Relaxed structures: amorphous In55Sn26Si10Al9 oxide

A learned potential made each cell by melting and quenching, and DFT then relaxed it at 0 K.

A cell of the glass, with its volume free (Al3In21O64Si4Sn10), relaxed in r2SCAN+rVV10:
102
Lattice="10.975 0 0 0 10.975 0 0 0 10.975" pbc="T T T"
O 8.963 3.48 0.075
In 2.585 5.24 0.305
Sn 10.789 6.935 0.598
O 3.059 9.095 0.764
O 10.435 0.218 0.882
O 5.672 2.344 0.899
Al 5.669 4.102 0.872
Si 8.805 0.262 0.966
O 2.572 1.043 0.965
In 4.127 10.817 1.317
O 0.579 2.622 1.377
O 4.163 4.68 1.539
O 8.467 9.77 1.619
Sn 9.722 3.056 1.78
O 0.819 5.515 1.751
O 8.454 1.493 2.097
O 9.49 7.18 2.207
O 0.919 8.337 2.209
Si 2.556 8.464 2.176
O 6.683 4.484 2.365
O 3.068 6.97 2.502
O 6.501 7.237 2.504
In 1.514 1.268 2.71
O 5.634 10.97 2.754
In 6.362 2.098 2.895
Sn 8.029 5.957 2.86
In 6.918 9.239 2.957
In 10.263 9.381 3.034
In 4.773 5.872 3.096
O 3.215 9.585 3.149
O 9.247 4.281 3.24
In 1.319 5.914 3.721
O 3.388 1.183 3.799
O 0.685 10.796 3.972
O 8.558 10.141 4.156
O 1.289 2.646 4.334
O 5.219 3.027 4.364
O 3.008 4.795 4.358
Sn 4.311 10.552 4.549
O 7.231 1.481 4.684
O 9.769 1.611 4.656
O 5.755 9.176 4.734
O 8.259 6.524 4.808
O 10.664 8.268 4.851
Si 8.543 0.587 4.953
Sn 3.3 2.881 4.959
O 5.35 6.097 4.994
O 10.795 5.486 5.222
O 2.218 7.207 5.184
In 9.559 3.78 5.364
Sn 0.622 1.189 5.639
Al 9.808 6.928 5.595
Sn 1.344 8.834 5.896
O 7.583 4.17 6.015
O 3.01 9.918 5.978
O 5.147 0.498 6.243
In 3.538 5.898 6.185
In 6.21 2.539 6.334
Sn 6.791 6.1 6.359
O 8.365 0.16 6.519
In 6.641 9.838 6.493
O 2.424 1.732 6.588
O 10.726 2.655 6.726
O 4.323 3.59 6.711
O 0.35 10.454 6.679
O 7.376 7.986 6.864
O 9.885 7.05 7.344
O 2.142 4.936 7.491
O 5.044 6.367 7.48
In 3.41 0.094 7.733
O 1.406 8.109 7.834
In 0.505 6.027 8.185
O 7.432 5.792 8.32
O 7.111 2.297 8.362
Al 10.855 2.834 8.449
Sn 3.152 3.331 8.371
O 9.998 4.353 8.542
O 6.507 10.442 8.501
In 8.455 0.615 8.606
O 4.215 9.288 8.704
In 0.077 9.703 8.693
In 8.303 7.756 8.772
O 4.144 1.629 8.928
O 9.087 9.621 8.941
O 10.371 1.264 9.083
O 1.436 2.83 9.294
O 1.867 10.629 9.267
In 5.277 6.149 9.484
Si 5.633 9.481 9.498
Sn 8.413 4.763 9.705
O 6.363 8.07 9.801
In 2.513 8.499 9.791
O 4.012 4.275 9.887
In 5.964 1.524 9.975
O 0.901 5.823 10.2
O 9.138 6.539 10.382
O 3.576 6.861 10.373
O 0.439 8.477 10.447
In 0.992 1.145 10.597
O 6.57 4.903 10.596
O 7.922 0.682 10.662
O 5.432 10.507 10.755

A cell of the glass, with its volume free (Al4In20O62Si4Sn9), relaxed in r2SCAN+rVV10:
99
Lattice="10.8306 0 0 0 10.8306 0 0 0 10.8306" pbc="T T T"
O 3.648 1.464 0.168
Al 1.832 1.314 0.284
In 6.235 5.815 0.698
Al 0.571 9.726 1.061
O 9.646 9.832 1.13
O 1.365 5.603 1.165
O 1.94 2.968 1.302
Sn 4.228 2.998 1.43
In 2.798 7.192 1.468
In 5.702 9.366 1.461
O 9.162 2.17 1.609
O 4.926 7.209 1.603
O 1.151 0.458 1.819
O 7.802 5.527 2.011
O 1.048 8.345 2.001
O 6.167 3.062 2.284
O 3.653 4.575 2.488
O 3.815 9.334 2.488
O 6.604 0.088 2.608
Sn 1.385 4.51 2.839
In 8.227 3.565 2.865
O 4.071 1.604 2.969
In 10.579 1.514 3.1
O 6.763 8.324 3.076
In 2.722 -0.001 3.303
O 10.473 3.548 3.452
Al 0.212 7.743 3.473
O 9.289 7.958 3.512
In 8.206 9.85 3.479
Sn 7.763 6.644 3.692
O 2.973 6.721 3.734
Sn 5.922 1.67 3.756
O 0.277 6.014 3.786
In 4.792 7.84 3.764
O 9.949 10.676 4.048
O 5.791 5.969 4.272
O 1.44 1.395 4.386
O 7.8 1.948 4.399
Sn 4.005 4.991 4.461
O 2.161 4.153 4.644
O 8.339 4.839 4.605
O 1.033 8.728 4.72
O 5.263 3.539 5.165
In 10.293 4.791 5.448
O 3.162 10.804 5.366
O 4.214 8.363 5.602
O 5.541 0.981 5.732
O 7.578 7.056 5.69
O 7.563 9.697 5.653
Si 2.196 1.21 5.825
In 2.266 7.461 5.843
In 10.726 10.039 5.931
In 6.907 4.962 6.236
O 3.115 2.419 6.395
O 3.482 5.761 6.375
In 7.581 0.981 6.469
Si 8.066 8.376 6.5
Al 4.95 2.508 6.612
O 0.686 6.068 6.648
O 0.25 3.286 6.706
O 9.691 8.36 6.657
In 4.62 10.018 6.661
O 1.201 0.561 6.929
O 9.462 0.578 6.938
In 2.045 4.29 6.933
O 6.792 2.838 7.218
O 8.745 5.05 7.415
O 1.492 8.446 7.706
O 5.549 5.02 7.821
O 7.554 8.166 7.997
In 10.697 1.741 8.092
In 10.632 7.192 8.226
O 4.346 8.323 8.184
O 6.127 10.579 8.152
O 3.388 10.81 8.337
O 4.592 2.45 8.395
In 4.048 6.247 8.689
Si 9.011 4.509 8.93
O 2.564 4.79 8.892
O 9.181 2.873 9.078
Sn 6.103 3.603 9.129
Sn 6.128 8.69 9.198
Sn 2.641 9.153 9.181
O 10.368 5.277 9.441
Sn 4.847 0.78 9.487
O 9.067 10.817 9.635
O 0.938 2.199 9.851
O 7.674 4.674 9.908
O 5.746 6.855 9.852
O 9.997 8.289 9.866
O 6.446 1.865 10.232
O 2.723 7.449 10.204
In 1.24 4.288 10.376
Si 9.029 9.419 10.48
O 4.861 9.801 10.458
O 1.571 10.287 10.504
In 8.454 1.624 10.649
O 4.989 4.242 10.782
O 7.437 9.016 10.785

A cell of the glass, with its volume free (Al3In21O62Si3Sn10), relaxed in r2SCAN+rVV10:
99
Lattice="10.7682 0 0 0 10.7682 0 0 0 10.7682" pbc="T T T"
In 3.218 10.398 0.029
Sn 0.461 2.558 0.051
In 8.328 7.447 0.059
In 2.934 4.619 0.194
O 9.675 9.031 0.936
O 5.229 0.698 1.026
Si 6.817 1.015 1.075
O 10.407 1.102 1.177
In 7.912 4.136 1.217
O 1.037 6.876 1.154
O 2.348 1.109 1.251
O 1.288 3.9 1.31
O 1.594 9.469 1.34
O 4.379 3.524 1.356
O 6.736 7.932 1.397
O 4.188 8.968 1.46
O 8.845 6.134 1.656
O 7.499 10.499 1.853
O 7.255 2.273 2.01
O 3.406 5.999 2.023
In 0.078 5.318 2.224
O 6.459 5.242 2.293
In 3.916 1.781 2.402
Al 8.967 9.682 2.446
In 2.599 7.87 2.471
Sn 0.946 0.212 2.566
In 5.751 9.55 2.74
Sn 4.636 4.786 2.939
O 9.305 3.84 3.063
Sn 7.474 6.834 3.1
O 9.851 0.08 3.457
O 8.475 8.531 3.648
O 4.669 0.268 3.8
In 8.599 1.973 3.832
O 1.596 9.405 3.876
O 1.966 1.234 3.968
O 4.073 3.163 4
O 10.39 6.498 4.009
O 5.935 7.901 3.974
O 1.006 4.411 4.309
O 3.011 7.305 4.487
O 7.438 0.427 4.7
O 7.851 5.563 4.7
O 5.26 5.39 4.838
O 6.82 3.131 4.94
In 2.26 3.004 5.022
Sn 9.866 4.731 4.962
In 1.057 7.572 5.135
In 2.968 10.42 5.199
In 5.692 1.391 5.427
O 9.889 2.679 5.449
Si 6.63 4.685 5.44
In 4.772 7.453 5.612
In 8.5 9.644 5.566
O 3.659 1.51 6.191
O 10.282 8.601 6.164
O 4.645 9.55 6.255
O 9.338 5.334 6.829
O 1.231 6.135 6.79
O 2.091 9.072 6.751
O 7.548 8.273 6.894
O 2.396 3.772 7.009
O 6.652 4.855 7.023
O 9.529 0.06 7.147
O 1.242 1.125 7.235
Sn 10.124 1.993 7.327
O 6.105 0.758 7.435
O 4.384 6.745 7.481
In 9.429 7.254 7.529
Sn 0.531 9.912 7.667
O 8.341 2.819 7.808
Si 1.382 4.831 7.763
Al 4.866 10.325 7.837
Sn 3.036 2.127 8.095
O 0.112 3.851 8.122
In 2.563 7.371 8.175
Al 6.972 8.538 8.536
O 4.726 3.167 8.59
In 5.49 5.269 8.637
O 0.424 7.971 8.647
O 3.589 0.324 8.831
In 6.589 2.263 8.797
Sn 8.951 4.424 8.861
O 1.966 5.481 9.129
O 5.496 9.287 9.091
O 10.167 1.673 9.334
O 9.325 6.291 9.385
O 6.688 7.028 9.433
O 8.444 9.079 9.355
O 0.656 10.226 9.691
O 2.188 2.782 9.8
O 7.128 4.158 9.869
O 2.832 8.391 9.995
In 9.357 10.763 10.234
O 4.404 5.842 10.251
O 7.461 1.086 10.357
Sn 0.776 8.368 10.636
In 5.031 7.7 10.738
O 9.651 3.887 10.76

A cell of the glass, with its volume free (Al3In21O64Si4Sn10), relaxed in r2SCAN+rVV10:
102
Lattice="10.9176 0 0 0 10.9176 0 0 0 10.9176" pbc="T T T"
O 8.252 9.376 0.033
O 9.963 7.296 0.078
O 4.996 5.969 0.417
In 1.4 3.717 0.484
O 10.832 9.765 0.458
O 6.001 0.011 0.606
Sn 4.986 1.974 0.612
Si 9.602 8.756 0.668
O 1.814 0.454 1.11
Sn 10.751 0.8 1.07
O 1.787 6.674 1.069
In 3.709 7.484 1.241
O 7.738 5.561 1.621
O 0.012 2.661 1.738
O 5.752 8.299 1.717
O 8.923 0.575 1.848
O 3.182 9.475 1.87
O 2.537 4.1 2.031
O 4.249 1.039 2.239
O 5.245 3.406 2.24
Sn 5.776 5.316 2.167
O 9.332 8.474 2.294
Sn 5.242 10.157 2.321
O 10.353 5.31 2.554
Al 1.977 10.471 2.853
In 1.541 5.652 2.998
O 4.074 6.313 3.042
O 0.141 10.701 3.174
O 6.938 0.009 3.256
In 9.735 3.475 3.267
In 8.792 6.61 3.291
In 3.347 2.738 3.355
Sn 8.882 10.171 3.391
O 7.759 3.086 3.876
O 6.701 5.961 3.898
O 2.189 0.97 3.991
O 0.752 7.143 4.147
O 7.766 8.675 4.298
O 4.987 9.592 4.303
O 2.183 9.362 4.42
In 6.629 1.46 4.612
O 2.401 4.379 4.58
Al 0.336 0.769 4.744
O 10.842 2.492 4.726
O 4.58 1.856 4.86
O 9.137 5.232 5
O 9.442 0.149 5.135
In 4.456 6.525 5.083
Si 6.392 9.145 5.09
Si 1.555 8.055 5.179
Sn 7.201 4.502 5.253
O 5.135 4.593 5.431
In 3.264 10.823 5.722
O 5.903 7.825 5.913
In 1.138 3.625 5.962
O 2.732 7.243 5.999
O 6.729 10.475 6.042
O 1.19 0.382 6.283
O 0.504 8.515 6.344
O 6.806 2.666 6.384
Sn 4.591 3.024 6.538
O 8.825 7.735 6.858
In 8.489 0.095 7.11
O 7.383 5.252 7.11
In 9.423 5.631 7.108
O 2.705 3.216 7.202
O 4.277 1.147 7.32
O 3.753 9.537 7.325
O 10.789 4.173 7.443
Si 10.247 8.27 7.436
O 10.097 1.441 7.696
Al 0.416 0.138 7.836
In 6.737 7.174 7.779
O 10.054 9.784 8.026
O 4.79 6.459 8.093
In 3.181 7.758 8.22
O 5.103 3.571 8.401
O 10.666 6.975 8.357
In 5.267 10.57 8.399
O 7.239 0.811 8.644
In 7.006 2.932 8.625
O 6.566 9.056 8.699
In 2.932 1.946 8.892
O 1.654 0.183 9.032
Sn 10.304 2.961 9.027
O 8.644 4.043 9.142
O 2.391 5.911 9.205
In 4.266 5.067 9.592
O 1.593 8.519 9.57
O 1.172 2.648 9.709
O 7.35 6.644 9.745
O 4.053 0.561 10.058
Sn 0.837 6.721 10.171
O 4.089 8.641 10.287
O 9.702 1.491 10.369
O 10.789 4.865 10.421
O 3.62 3.199 10.586
In 6.399 8.298 10.648
Sn 2.546 10.065 10.567
O 6.72 2.54 10.728
In 7.844 0.619 10.826
In 8.738 5.504 10.754

A cell of the glass, with its volume free (Al3In21O64Si4Sn10), relaxed in r2SCAN+rVV10:
102
Lattice="10.8429 0 0 0 10.8429 0 0 0 10.8429" pbc="T T T"
In 1.318 9.582 0.053
O 8.909 3.544 0.186
Sn 0.014 4.431 0.407
Sn 6.124 5.664 0.534
Sn 9.04 7.889 0.494
O 3.164 8.472 0.486
O 1.148 2.731 0.612
O 6.936 1.825 0.765
O 5.097 3.937 0.947
O 1.914 5.471 1.003
Al 4.941 8.857 1.004
Si 8.399 2.438 1.3
O 10.696 8.683 1.293
In 2.975 3.435 1.475
O 6.426 9.943 1.509
O 9.383 1.215 1.619
O 5.364 7.239 1.624
O 1.933 10.771 1.7
O 10.39 4.189 2.308
O 6.966 5.405 2.39
O 8.539 7.69 2.446
In 0.385 1.459 2.494
O 4.245 9.564 2.549
O 7.888 3.016 2.785
In 2.043 6.48 2.785
Si 2.689 9.878 2.854
In 5.842 3.51 3.011
In 8.937 5.439 3.026
O 3.96 4.537 3.064
O 4.719 1.704 3.168
O 2.043 2.479 3.169
O 1.825 8.51 3.226
Sn 10.32 8.569 3.266
In 5.945 10.818 3.372
O 10.747 6.587 3.476
In 6.32 7.331 3.519
O 0.036 10.478 3.687
Al 3.214 1.656 4.158
O 2.771 10.775 4.217
O 6.653 9.184 4.402
O 2.101 5.644 4.617
O 4.577 6.849 4.649
O 10.315 2.003 4.671
In 8.369 2.457 4.823
O 6.792 1.191 4.94
O 5.986 4.35 5.031
O 9.056 4.567 4.975
Sn 3.943 4.894 5.011
O 7.719 6.804 5.098
In 0.154 5.561 5.334
O 10.044 8.642 5.254
Sn 0.865 10.048 5.521
O 3.616 2.735 5.565
O 1.444 1.074 5.993
In 7.963 8.805 6.016
Si 0.293 2.203 6.074
O 0.849 3.721 6.13
Sn 7.495 5.15 6.264
O 2.293 8.887 6.29
In 4.055 7.684 6.429
O 4.407 0.605 6.938
O 7.703 3.047 6.881
O 3.501 5.409 6.882
In 6.62 1.168 7.121
Si 3.776 2.101 7.089
O 8.132 10.584 7.092
O 0.637 6.288 7.203
O 5.726 8.803 7.324
O 10.221 1.974 7.413
O 6.153 6.11 7.431
O 0.251 9.752 7.456
O 5.008 2.874 7.875
In 1.654 4.53 7.887
O 8.84 5.116 7.865
O 8.362 7.836 7.918
O 2.469 2.452 7.994
Al 1.761 8.943 8.062
O 3.34 8.006 8.37
In 4.81 4.881 8.455
In 9.693 10.841 8.521
Sn 9.006 3.252 8.634
In 10.045 6.782 8.567
In 4.474 10.025 8.626
Sn 6.547 7.631 8.814
O 2.497 10.381 9.067
O 5.849 0.754 9.26
O 8.335 1.487 9.253
O 0.046 3.97 9.25
O 0.946 7.991 9.412
O 2.91 4.859 9.483
O 6.515 4.163 9.688
In 1.84 1.561 9.773
O 5.032 6.471 9.859
O 0.21 0.354 10.101
In 2.812 6.831 10.129
O 5.691 9.058 10.104
O 8.748 9.44 10.118
Sn 5.523 2.507 10.261
O 7.518 6.863 10.488
In 7.256 10.748 10.647
O 10.078 6.266 10.67
O 3.676 1.997 10.783
